Relaxed structures: P-4m2 InGaAs2(100) [zincblende (110)] on I-42d CuAlSe2(101)

4 cells of InGaAs2(100) on 3 of CuAlSe2(101), with [021] along [1-3-1]; the film is strained by +4.1% and +1.3% in the plane and −1.8% along its normal. The learned potential PET-MAD placed the film on the substrate, for up to three pairs of terminations. DFT then relaxed up to 6 Å on each side of the interface, with the rest of the substrate held and the rest of the film rigid, and the same atoms of each slab alone.

The interface (30 Al, 48 As, 30 Cu, 24 Ga, 24 In and 60 Se atoms), relaxed in r2SCAN+rVV10:
216
Lattice="8.3629 6.1718 0 -8.3629 6.1718 0 0 0 61.44" pbc="T T F"
Se -6.954 5.327 6.741
Se -1.378 5.327 6.741
Se 4.197 5.327 6.741
Se 1.351 2.928 7.701
Se -1.437 9.099 7.701
Se 4.138 9.099 7.701
Al -6.021 7.01 7.988
Al -0.446 7.01 7.988
Al 5.13 7.01 7.988
Al -2.78 4.652 8.488
Al 2.795 4.652 8.488
Al 0.007 10.823 8.488
Se -4.081 6.588 9.243
Se 1.495 6.588 9.243
Se 7.07 6.588 9.243
Cu 0.175 2.303 9.683
Cu -2.612 8.474 9.683
Cu 2.963 8.474 9.683
Se -1.405 4.068 10.397
Se 4.17 4.068 10.397
Se 1.383 10.24 10.397
Cu -5.617 5.962 10.973
Cu -0.042 5.962 10.973
Cu 5.533 5.962 10.973
Se 1.403 1.677 11.669
Se -1.385 7.849 11.669
Se 4.191 7.849 11.669
Al -2.788 3.53 12.265
Al 2.788 3.53 12.265
Al 0 9.701 12.265
Se -4.17 5.387 12.887
Se 1.405 5.387 12.887
Se 6.98 5.387 12.887
Al 0 1.073 13.509
Al -2.788 7.245 13.509
Al 2.788 7.245 13.509
Se -1.394 2.926 14.12
Se -4.181 9.098 14.12
Se 1.394 9.098 14.12
Cu -5.575 4.789 14.752
Cu 0 4.789 14.752
Cu 5.575 4.789 14.752
Se -6.981 6.646 15.374
Se -1.405 6.646 15.374
Se 4.17 6.646 15.374
Cu -2.788 2.333 15.996
Cu 2.788 2.333 15.996
Cu 0 8.504 15.996
Se -4.181 4.195 16.628
Se 1.394 4.195 16.628
Se -1.394 10.367 16.628
Al -2.788 6.048 17.239
Al 2.788 6.048 17.239
Al 0 12.22 17.239
Se -1.382 1.734 17.861
Se -4.17 7.906 17.861
Se 1.405 7.906 17.861
Al 0 3.592 18.483
Al -2.788 9.763 18.483
Al 2.788 9.763 18.483
Se -6.969 5.444 19.094
Se -1.394 5.444 19.094
Se 4.181 5.444 19.094
Cu -5.575 7.307 19.726
Cu 0 7.307 19.726
Cu 5.575 7.307 19.726
Se 1.382 2.993 20.348
Se -1.405 9.165 20.348
Se 4.17 9.165 20.348
Cu -2.788 4.851 20.97
Cu 2.788 4.851 20.97
Cu 0 11.023 20.97
Se -4.181 6.714 21.602
Se 1.394 6.714 21.602
Se 6.969 6.714 21.602
Al 0 2.394 22.213
Al -2.788 8.566 22.213
Al 2.788 8.566 22.213
Se -1.382 4.252 22.835
Se 4.193 4.252 22.835
Se 1.405 10.424 22.835
Al -5.575 6.11 23.457
Al 0 6.11 23.457
Al 5.575 6.11 23.457
Se 1.394 1.791 24.069
Se -1.394 7.962 24.069
Se 4.181 7.962 24.069
Cu -2.788 3.654 24.701
Cu 2.788 3.654 24.701
Cu 0 9.825 24.701
Se -4.193 5.511 25.322
Se 1.382 5.511 25.322
Se 6.958 5.511 25.322
Cu -0.032 1.223 25.935
Cu -2.705 7.311 26.007
Cu 2.831 7.345 25.984
Se -4.13 9.193 26.525
Se -1.427 3.074 26.602
Se 1.361 9.167 26.554
Al -5.608 4.86 27.133
Al -0.025 4.924 27.164
Al 5.609 4.866 27.188
Se -6.961 6.748 27.759
Se 4.292 6.782 27.835
Se -1.41 6.716 27.967
Al 2.808 2.431 28.357
Al -2.768 2.499 28.527
Al 0.07 8.562 28.501
Se 1.565 4.417 28.86
Se -1.341 10.461 29.03
Se -4.325 4.277 29.051
Cu 2.581 6.546 29.434
Cu -8.144 6.053 29.738
Cu -2.896 6.106 29.791
Se -1.162 1.983 30.244
Se -4.332 8.044 30.306
Cu 1.927 10.428 30.379
Cu 5.178 3.881 30.479
Se 1.265 8.15 30.511
Cu 0.09 3.895 30.632
As -7.391 5.696 32.03
As -3.2 5.475 32.129
As 4.949 5.516 32.065
As 0.708 5.3 32.344
Ga -5.241 6.905 32.418
Ga 7.026 6.86 32.361
Ga 2.776 6.626 32.478
Ga -1.236 6.635 32.861
In 0.931 10.108 34.068
In -3.27 3.782 34.163
In 5.011 3.934 34.194
As 2.939 8.374 34.22
As -1.226 2.137 34.347
As -1.2 8.537 34.331
As 3.016 2.23 34.358
In 0.866 3.725 34.386
As -3.291 5.486 36.239
As 0.902 11.674 36.24
As 0.875 5.539 36.316
As 5.046 5.533 36.295
Ga -5.366 6.903 36.324
Ga -1.217 6.946 36.309
Ga 2.961 6.945 36.295
Ga 7.153 6.88 36.343
As -1.208 2.205 38.323
As 2.974 2.205 38.323
In -3.298 3.844 38.324
In 0.884 3.844 38.324
In 5.065 3.844 38.324
As -1.208 8.377 38.323
As 2.974 8.377 38.323
In 0.884 10.016 38.324
As -7.479 5.535 40.352
As -3.298 5.535 40.352
As 0.884 5.535 40.352
As 5.065 5.535 40.352
Ga -5.388 6.936 40.352
Ga -1.207 6.936 40.352
Ga 2.975 6.936 40.352
Ga 7.156 6.936 40.352
As -1.208 2.205 42.38
As 2.974 2.205 42.38
In -3.298 3.844 42.38
In 0.884 3.844 42.38
In 5.065 3.844 42.38
As -1.208 8.377 42.38
As 2.974 8.377 42.38
In 0.884 10.016 42.38
As -7.479 5.535 44.408
As -3.298 5.535 44.408
As 0.884 5.535 44.408
As 5.065 5.535 44.408
Ga -5.388 6.936 44.408
Ga -1.207 6.936 44.408
Ga 2.975 6.936 44.408
Ga 7.156 6.936 44.408
As -1.208 2.205 46.436
As 2.974 2.205 46.436
In -3.298 3.844 46.436
In 0.884 3.844 46.436
In 5.065 3.844 46.436
As -1.208 8.377 46.436
As 2.974 8.377 46.436
In 0.884 10.016 46.436
As -7.479 5.535 48.464
As -3.298 5.535 48.464
As 0.884 5.535 48.464
As 5.065 5.535 48.464
Ga -5.388 6.936 48.464
Ga -1.207 6.936 48.464
Ga 2.975 6.936 48.464
Ga 7.156 6.936 48.464
As -1.206 2.182 50.497
In -3.296 3.838 50.476
In 0.886 3.838 50.476
In 5.067 3.838 50.476
As -5.388 8.354 50.497
As -1.206 8.354 50.497
As 2.975 8.354 50.497
In 0.886 10.009 50.476
As -7.478 5.541 52.544
As -3.296 5.541 52.544
As 0.885 5.541 52.544
As 5.067 5.541 52.544
Ga -5.386 6.942 52.574
Ga -1.204 6.942 52.574
Ga 2.977 6.942 52.574
Ga 7.159 6.942 52.574
In -3.303 3.423 54.066
In 0.879 3.423 54.066
In -3.303 9.595 54.066
In 0.879 9.595 54.066
As -1.212 2.022 54.707
As -5.394 8.194 54.707
As -1.212 8.194 54.707
As 2.969 8.194 54.707

The strained slab of P-4m2 InGaAs2(100) [zincblende (110)] alone (48 As, 24 Ga and 24 In atoms), relaxed in r2SCAN+rVV10:
96
Lattice="8.3629 6.1718 0 -8.3629 6.1718 0 0 0 35.84" pbc="T T F"
As -3.299 5.423 6.561
As 0.883 5.423 6.561
As 5.064 5.422 6.561
As 0.882 11.594 6.561
Ga -5.39 6.518 7.321
Ga -1.208 6.518 7.321
Ga 2.974 6.518 7.321
Ga 7.155 6.518 7.321
In -3.297 3.856 8.721
In 0.884 3.856 8.721
In 5.066 3.856 8.72
In 0.884 10.028 8.72
As -1.206 2.228 8.887
As 2.975 2.228 8.887
As -1.206 8.4 8.887
As 2.975 8.4 8.887
As -3.297 5.495 10.837
As 0.885 5.495 10.837
As 5.066 5.495 10.836
As 0.885 11.667 10.836
Ga -5.388 6.91 10.9
Ga -1.206 6.91 10.9
Ga 2.975 6.91 10.9
Ga 7.157 6.91 10.9
As -1.207 2.195 12.9
As 2.974 2.195 12.9
In -3.298 3.834 12.9
In 0.884 3.834 12.9
In 5.065 3.834 12.9
As -1.208 8.367 12.9
As 2.974 8.367 12.9
In 0.884 10.006 12.9
As -7.479 5.525 14.928
As -3.298 5.525 14.928
As 0.884 5.525 14.928
As 5.065 5.525 14.928
Ga -5.388 6.926 14.928
Ga -1.207 6.926 14.928
Ga 2.975 6.926 14.928
Ga 7.156 6.926 14.928
As -1.207 2.195 16.956
As 2.974 2.195 16.956
In -3.298 3.834 16.956
In 0.884 3.834 16.956
In 5.065 3.834 16.956
As -1.208 8.367 16.956
As 2.974 8.367 16.956
In 0.884 10.006 16.956
As -7.479 5.525 18.984
As -3.298 5.525 18.984
As 0.884 5.525 18.984
As 5.065 5.525 18.984
Ga -5.388 6.926 18.984
Ga -1.207 6.926 18.984
Ga 2.975 6.926 18.984
Ga 7.156 6.926 18.984
As -1.207 2.195 21.012
As 2.974 2.195 21.012
In -3.298 3.834 21.012
In 0.884 3.834 21.012
In 5.065 3.834 21.012
As -1.208 8.367 21.012
As 2.974 8.367 21.012
In 0.884 10.006 21.012
As -7.479 5.525 23.04
As -3.298 5.525 23.04
As 0.884 5.525 23.04
As 5.065 5.525 23.04
Ga -5.388 6.926 23.04
Ga -1.207 6.926 23.04
Ga 2.975 6.926 23.04
Ga 7.156 6.926 23.04
As -1.206 2.172 25.074
In -3.296 3.828 25.052
In 0.886 3.828 25.052
In 5.067 3.828 25.052
As -5.388 8.344 25.074
As -1.206 8.344 25.074
As 2.975 8.344 25.074
In 0.886 9.999 25.052
As -7.478 5.531 27.12
As -3.296 5.531 27.12
As 0.885 5.531 27.12
As 5.067 5.531 27.12
Ga -5.386 6.932 27.15
Ga -1.204 6.932 27.15
Ga 2.977 6.932 27.15
Ga 7.159 6.932 27.15
In -3.303 3.413 28.642
In 0.879 3.413 28.642
In -3.303 9.585 28.642
In 0.879 9.585 28.642
As -1.212 2.013 29.283
As -5.394 8.184 29.283
As -1.212 8.184 29.283
As 2.969 8.184 29.283

The interface (30 Al, 48 As, 30 Cu, 24 Ga, 24 In and 60 Se atoms), relaxed in r2SCAN+rVV10:
216
Lattice="8.3629 6.1718 0 -8.3629 6.1718 0 0 0 61.44" pbc="T T F"
Se -6.954 5.327 6.657
Se -1.378 5.327 6.657
Se 4.197 5.327 6.657
Se 1.351 2.928 7.617
Se -1.437 9.099 7.617
Se 4.138 9.099 7.617
Al -6.021 7.01 7.904
Al -0.446 7.01 7.904
Al 5.13 7.01 7.904
Al -2.78 4.652 8.404
Al 2.795 4.652 8.404
Al 0.007 10.823 8.404
Se -4.081 6.588 9.159
Se 1.495 6.588 9.159
Se 7.07 6.588 9.159
Cu 0.175 2.303 9.599
Cu -2.612 8.474 9.599
Cu 2.963 8.474 9.599
Se -1.405 4.068 10.313
Se 4.17 4.068 10.313
Se 1.383 10.24 10.313
Cu -5.617 5.962 10.888
Cu -0.042 5.962 10.888
Cu 5.533 5.962 10.888
Se 1.403 1.677 11.585
Se -1.385 7.849 11.585
Se 4.191 7.849 11.585
Al -2.788 3.53 12.181
Al 2.788 3.53 12.181
Al 0 9.701 12.181
Se -4.17 5.387 12.803
Se 1.405 5.387 12.803
Se 6.98 5.387 12.803
Al 0 1.073 13.425
Al -2.788 7.245 13.425
Al 2.788 7.245 13.425
Se -1.394 2.926 14.036
Se -4.181 9.098 14.036
Se 1.394 9.098 14.036
Cu -5.575 4.789 14.668
Cu 0 4.789 14.668
Cu 5.575 4.789 14.668
Se -6.981 6.646 15.29
Se -1.405 6.646 15.29
Se 4.17 6.646 15.29
Cu -2.788 2.333 15.912
Cu 2.788 2.333 15.912
Cu 0 8.504 15.912
Se -4.181 4.195 16.544
Se 1.394 4.195 16.544
Se -1.394 10.367 16.544
Al -2.788 6.048 17.155
Al 2.788 6.048 17.155
Al 0 12.22 17.155
Se -1.382 1.734 17.777
Se -4.17 7.906 17.777
Se 1.405 7.906 17.777
Al 0 3.592 18.399
Al -2.788 9.763 18.399
Al 2.788 9.763 18.399
Se -6.969 5.444 19.01
Se -1.394 5.444 19.01
Se 4.181 5.444 19.01
Cu -5.575 7.307 19.642
Cu 0 7.307 19.642
Cu 5.575 7.307 19.642
Se 1.382 2.993 20.264
Se -1.405 9.165 20.264
Se 4.17 9.165 20.264
Cu -2.788 4.851 20.886
Cu 2.788 4.851 20.886
Cu 0 11.023 20.886
Se -4.181 6.714 21.518
Se 1.394 6.714 21.518
Se 6.969 6.714 21.518
Al 0 2.394 22.129
Al -2.788 8.566 22.129
Al 2.788 8.566 22.129
Se -1.382 4.252 22.751
Se 4.193 4.252 22.751
Se 1.405 10.424 22.751
Al -5.575 6.11 23.373
Al 0 6.11 23.373
Al 5.575 6.11 23.373
Se 1.394 1.791 23.985
Se -1.394 7.962 23.985
Se 4.181 7.962 23.985
Cu -2.788 3.654 24.616
Cu 2.788 3.654 24.616
Cu 0 9.825 24.616
Se -4.193 5.511 25.238
Se 1.382 5.511 25.238
Se 6.958 5.511 25.238
Cu 0.082 1.134 25.914
Cu -2.733 7.333 25.912
Cu 2.791 7.369 25.882
Se -1.325 3.032 26.415
Se -4.2 9.167 26.46
Se 1.361 9.225 26.492
Al -5.599 4.895 27.066
Al 0.031 4.881 27.104
Al 5.557 4.859 27.066
Se 4.212 6.735 27.728
Se -1.295 6.779 27.783
Se -6.999 6.677 27.863
Al -2.726 2.428 28.253
Al 2.801 2.392 28.351
Al 0.039 8.667 28.431
Se -4.026 4.379 28.773
Se 1.488 4.332 28.92
Se -1.55 10.408 29.001
Cu -3.106 6.543 29.263
Cu -0.068 12.203 29.746
Cu 3.067 6.032 29.763
Se -1.404 1.888 30.129
Se 1.663 8.154 30.096
Cu 4.739 4.162 30.371
Se -4.444 8.085 30.398
Cu -0.223 3.849 30.485
Cu 2.98 9.997 30.64
As 3.874 5.538 32.094
As -0.316 11.544 32.137
As -0.404 5.31 32.24
As -4.642 5.123 32.392
In -2.587 6.718 32.398
In 1.613 6.914 32.441
In 6.008 7.007 32.416
In -6.58 6.836 32.52
Ga 3.856 4.021 34.12
As -2.436 8.749 34.094
As 1.746 2.663 34.188
Ga -0.286 10.148 34.172
As -2.434 2.587 34.335
Ga -0.397 4.008 34.306
As 1.739 8.703 34.325
Ga -4.545 3.9 34.442
As 3.856 5.383 36.242
In -6.631 7.083 36.241
In -2.438 7.103 36.227
As -0.364 5.429 36.323
As -4.529 5.45 36.348
In 1.752 7.003 36.323
In 5.947 7.014 36.303
As -0.333 11.553 36.255
As -2.432 2.564 38.309
As 1.75 2.564 38.309
Ga -4.522 3.965 38.309
Ga -0.34 3.965 38.309
Ga 3.841 3.965 38.309
As -2.432 8.736 38.309
As 1.75 8.736 38.309
Ga -0.34 10.137 38.309
As -4.523 5.406 40.337
As -0.341 5.406 40.337
As 3.84 5.406 40.337
In -6.613 7.046 40.338
In -2.432 7.046 40.338
In 1.75 7.046 40.338
In 5.931 7.046 40.338
As -0.341 11.578 40.337
As -2.432 2.564 42.366
As 1.75 2.564 42.366
Ga -4.522 3.965 42.365
Ga -0.34 3.965 42.365
Ga 3.841 3.965 42.365
As -2.432 8.736 42.366
As 1.75 8.736 42.366
Ga -0.34 10.137 42.365
As -4.523 5.406 44.394
As -0.341 5.406 44.394
As 3.84 5.406 44.394
In -6.613 7.046 44.394
In -2.432 7.046 44.394
In 1.75 7.046 44.394
In 5.931 7.046 44.394
As -0.341 11.578 44.394
As -2.432 2.564 46.422
As 1.75 2.564 46.422
Ga -4.522 3.965 46.422
Ga -0.34 3.965 46.422
Ga 3.841 3.965 46.422
As -2.432 8.736 46.422
As 1.75 8.736 46.422
Ga -0.34 10.137 46.422
As -4.523 5.406 48.45
As -0.341 5.406 48.45
As 3.84 5.406 48.45
In -6.613 7.046 48.45
In -2.432 7.046 48.45
In 1.75 7.046 48.45
In 5.931 7.046 48.45
As -0.341 11.578 48.45
As -2.429 2.531 50.508
As 1.753 2.531 50.508
Ga -4.519 3.95 50.455
Ga -0.337 3.95 50.455
Ga 3.844 3.95 50.455
As -2.429 8.702 50.508
As 1.753 8.702 50.508
Ga -0.338 10.122 50.455
As -4.523 5.434 52.469
As -0.342 5.434 52.469
As 3.84 5.434 52.469
As -0.342 11.606 52.469
In -6.611 7.069 52.634
In -2.43 7.069 52.634
In 1.752 7.069 52.634
In 5.933 7.069 52.634
Ga -4.525 3.576 54.053
Ga -0.344 3.576 54.053
Ga 3.837 3.576 54.053
Ga -0.344 9.748 54.053
As -2.435 2.463 54.797
As 1.746 2.463 54.797
As -2.435 8.634 54.797
As 1.746 8.634 54.797

The strained slab of P-4m2 InGaAs2(100) [zincblende (110)] alone (48 As, 24 Ga and 24 In atoms), relaxed in r2SCAN+rVV10:
96
Lattice="8.3629 6.1718 0 -8.3629 6.1718 0 0 0 35.84" pbc="T T F"
As -4.524 5.221 6.569
As -0.343 5.221 6.569
As 3.839 5.221 6.569
As -0.343 11.392 6.569
In -6.615 6.619 7.198
In -2.433 6.62 7.198
In 1.748 6.62 7.198
In 5.929 6.62 7.198
As -2.431 2.567 8.712
As 1.75 2.567 8.712
Ga -4.522 3.975 8.695
Ga -0.34 3.975 8.695
Ga 3.841 3.975 8.695
As -2.431 8.739 8.712
As 1.751 8.739 8.712
Ga -0.34 10.147 8.695
As -4.521 5.381 10.772
As -0.34 5.381 10.772
As 3.841 5.38 10.772
In -6.612 7.036 10.779
In -2.431 7.036 10.779
In 1.751 7.036 10.779
In 5.932 7.036 10.779
As -0.34 11.553 10.772
As -2.431 2.555 12.8
As 1.75 2.555 12.8
Ga -4.521 3.956 12.8
Ga -0.34 3.956 12.8
Ga 3.842 3.956 12.8
As -2.431 8.727 12.8
As 1.75 8.727 12.8
Ga -0.34 10.128 12.8
As -4.522 5.397 14.828
As -0.341 5.397 14.828
As 3.841 5.397 14.828
In -6.612 7.037 14.828
In -2.431 7.037 14.828
In 1.75 7.037 14.828
In 5.932 7.037 14.828
As -0.341 11.569 14.828
As -2.431 2.555 16.857
As 1.75 2.555 16.857
Ga -4.521 3.956 16.856
Ga -0.34 3.956 16.856
Ga 3.842 3.956 16.856
As -2.431 8.727 16.857
As 1.75 8.727 16.857
Ga -0.34 10.128 16.856
As -4.522 5.397 18.884
As -0.341 5.397 18.884
As 3.841 5.397 18.884
In -6.612 7.037 18.885
In -2.431 7.037 18.885
In 1.75 7.037 18.885
In 5.932 7.037 18.885
As -0.341 11.569 18.884
As -2.431 2.555 20.913
As 1.75 2.555 20.913
Ga -4.521 3.956 20.913
Ga -0.34 3.956 20.913
Ga 3.842 3.956 20.913
As -2.431 8.727 20.913
As 1.75 8.727 20.913
Ga -0.34 10.128 20.913
As -4.522 5.397 22.941
As -0.341 5.397 22.941
As 3.841 5.397 22.941
In -6.612 7.037 22.941
In -2.431 7.037 22.941
In 1.75 7.037 22.941
In 5.932 7.037 22.941
As -0.341 11.569 22.941
Ga -4.518 3.941 24.946
Ga -0.337 3.941 24.946
Ga 3.845 3.941 24.946
Ga -0.337 10.113 24.946
As -2.428 2.522 24.999
As 1.753 2.522 24.999
As -2.428 8.694 24.999
As 1.754 8.694 24.999
As -4.523 5.425 26.96
As -0.341 5.425 26.96
As 3.84 5.425 26.96
As -0.341 11.597 26.96
In -6.611 7.06 27.125
In -2.429 7.06 27.125
In 1.752 7.06 27.125
In 5.934 7.06 27.125
Ga -4.525 3.567 28.544
Ga -0.344 3.567 28.544
Ga 3.838 3.567 28.544
Ga -0.344 9.739 28.544
As -2.435 2.454 29.288
As 1.747 2.454 29.288
As -2.435 8.626 29.288
As 1.747 8.626 29.288

The interface (30 Al, 48 As, 30 Cu, 24 Ga, 24 In and 60 Se atoms), relaxed in r2SCAN+rVV10:
216
Lattice="8.3629 6.1718 0 -8.3629 6.1718 0 0 0 61.44" pbc="T T F"
Se -1.771 1.655 6.642
Se -4.559 7.827 6.642
Se 1.016 7.827 6.642
Cu -0.116 0.36 7.427
Cu -2.904 6.532 7.427
Cu 2.671 6.532 7.427
Cu -0.342 2.908 7.979
Cu -3.129 9.079 7.979
Cu 2.446 9.079 7.979
Se -6.841 5.214 8.268
Se -1.266 5.214 8.268
Se 4.31 5.214 8.268
Al -5.476 7.189 8.72
Al 0.099 7.189 8.72
Al 5.674 7.189 8.72
Se 1.459 2.843 9.481
Se -1.329 9.015 9.481
Se 4.247 9.015 9.481
Al -2.781 4.758 10.074
Al 2.794 4.758 10.074
Al 0.006 10.93 10.074
Se -4.184 6.59 10.691
Se 1.391 6.591 10.691
Se 6.966 6.59 10.691
Cu 0 2.277 11.309
Cu -2.788 8.448 11.309
Cu 2.787 8.448 11.309
Se -1.405 4.128 11.938
Se 4.17 4.128 11.938
Se 1.382 10.3 11.938
Cu -5.575 5.986 12.56
Cu 0 5.986 12.56
Cu 5.575 5.986 12.56
Se 1.394 1.677 13.192
Se -1.394 7.849 13.192
Se 4.181 7.849 13.192
Al -2.788 3.53 13.804
Al 2.788 3.53 13.804
Al 0 9.701 13.804
Se -4.17 5.387 14.425
Se 1.405 5.387 14.425
Se 6.98 5.387 14.425
Al 0 1.073 15.047
Al -2.788 7.245 15.047
Al 2.788 7.245 15.047
Se -1.394 2.926 15.659
Se -4.181 9.098 15.659
Se 1.394 9.098 15.659
Cu -5.575 4.789 16.291
Cu 0 4.789 16.291
Cu 5.575 4.789 16.291
Se -6.981 6.646 16.913
Se -1.405 6.646 16.913
Se 4.17 6.646 16.913
Cu -2.788 2.333 17.534
Cu 2.788 2.333 17.534
Cu 0 8.504 17.534
Se -4.181 4.195 18.166
Se 1.394 4.195 18.166
Se -1.394 10.367 18.166
Al -2.788 6.048 18.778
Al 2.788 6.048 18.778
Al 0 12.22 18.778
Se -1.382 1.734 19.4
Se -4.17 7.906 19.4
Se 1.405 7.906 19.4
Al 0 3.592 20.021
Al -2.788 9.763 20.021
Al 2.788 9.763 20.021
Se -6.969 5.444 20.633
Se -1.394 5.444 20.633
Se 4.181 5.444 20.633
Cu -5.575 7.307 21.265
Cu 0 7.307 21.265
Cu 5.575 7.307 21.265
Se 1.382 2.993 21.887
Se -1.405 9.165 21.887
Se 4.17 9.165 21.887
Cu -2.788 4.851 22.509
Cu 2.788 4.851 22.509
Cu 0 11.023 22.509
Se -4.181 6.714 23.14
Se 1.394 6.714 23.14
Se 6.969 6.714 23.14
Al 0 2.394 23.752
Al -2.788 8.566 23.752
Al 2.788 8.566 23.752
Se -1.382 4.252 24.374
Se 4.193 4.252 24.374
Se 1.405 10.424 24.374
Al -5.575 6.11 24.996
Al 0 6.11 24.996
Al 5.575 6.11 24.996
Se 1.417 1.803 25.617
Se -1.375 7.987 25.595
Se 4.162 7.951 25.639
Cu -2.788 3.63 26.227
Cu 2.828 3.65 26.269
Cu 0.15 9.743 26.346
Se -4.222 5.47 26.843
Se 7.023 5.458 26.784
Se 1.451 5.559 26.814
Cu -2.919 7.421 27.337
Cu 0.014 1.147 27.461
Cu 2.788 7.435 27.585
Se -1.317 3.064 28.039
Se 4.181 3.124 28.2
Se 1.339 9.18 28.385
Al -0.031 5.018 28.591
Al 5.644 5.013 28.67
Al -5.547 4.881 28.75
Se -1.531 6.748 29.161
Se -6.915 6.785 29.338
Se 4.34 6.851 29.382
Al -2.546 2.514 30.008
Al 2.743 2.593 30.062
Al -0.406 8.624 30.101
Se -4.055 4.349 30.548
Se 1.211 4.378 30.5
Se -1.404 10.723 30.565
As -1.308 1.819 32.119
In -7.529 6.411 32.052
In -3.115 6.26 32.226
As 2.921 7.938 32.198
As -5.235 7.84 32.308
As -0.893 7.675 32.369
In 4.991 6.377 32.461
In 1.189 6.108 32.627
As 0.948 10.777 34.076
As -3.266 4.534 34.238
As 5.162 4.455 34.229
Ga -1.054 9.278 34.232
Ga 2.996 9.259 34.221
Ga -1.233 3.115 34.251
Ga 3.098 3.061 34.341
As 0.955 4.328 34.437
In -7.428 6.181 36.223
As -1.161 1.649 36.27
In -3.197 6.19 36.282
In 0.957 6.212 36.314
In 5.118 6.184 36.266
As -5.302 7.783 36.33
As -1.123 7.86 36.285
As 3.036 7.862 36.291
Ga -1.14 3.105 38.309
Ga 3.042 3.105 38.309
As -3.231 4.506 38.31
As 0.951 4.506 38.31
As 5.132 4.506 38.31
Ga -1.14 9.277 38.309
Ga 3.042 9.277 38.309
As 0.951 10.678 38.31
As -1.141 1.664 40.338
In -7.412 6.196 40.338
In -3.231 6.196 40.338
In 0.951 6.196 40.338
In 5.132 6.196 40.338
As -5.322 7.836 40.338
As -1.141 7.836 40.338
As 3.041 7.836 40.338
Ga -1.14 3.105 42.366
Ga 3.042 3.105 42.366
As -3.231 4.506 42.366
As 0.951 4.506 42.366
As 5.132 4.506 42.366
Ga -1.14 9.277 42.366
Ga 3.042 9.277 42.366
As 0.951 10.678 42.366
As -1.141 1.664 44.394
In -7.412 6.196 44.394
In -3.231 6.196 44.394
In 0.951 6.196 44.394
In 5.132 6.196 44.394
As -5.322 7.836 44.394
As -1.141 7.836 44.394
As 3.041 7.836 44.394
Ga -1.14 3.105 46.422
Ga 3.042 3.105 46.422
As -3.231 4.506 46.422
As 0.951 4.506 46.422
As 5.132 4.506 46.422
Ga -1.14 9.277 46.422
Ga 3.042 9.277 46.422
As 0.951 10.678 46.422
As -1.141 1.664 48.45
As -5.322 7.836 48.45
As -1.141 7.836 48.45
As 3.041 7.836 48.45
In -7.412 6.196 48.45
In -3.231 6.196 48.45
In 0.951 6.196 48.45
In 5.132 6.196 48.45
Ga -1.137 3.12 50.455
Ga 3.045 3.12 50.455
As -3.228 4.54 50.509
As 0.954 4.54 50.509
As 5.135 4.54 50.509
Ga -1.137 9.292 50.455
Ga 3.045 9.292 50.455
As 0.954 10.711 50.509
As -1.141 1.636 52.469
As -5.322 7.808 52.469
As -1.141 7.808 52.469
As 3.041 7.808 52.469
In -7.41 6.173 52.634
In -3.229 6.173 52.634
In 0.953 6.173 52.634
In 5.134 6.173 52.634
Ga -1.143 3.494 54.054
Ga 3.038 3.494 54.054
Ga -1.143 9.666 54.054
Ga 3.038 9.666 54.054
As -3.235 4.607 54.797
As 0.947 4.607 54.797
As 5.128 4.607 54.797
As 0.947 10.779 54.797
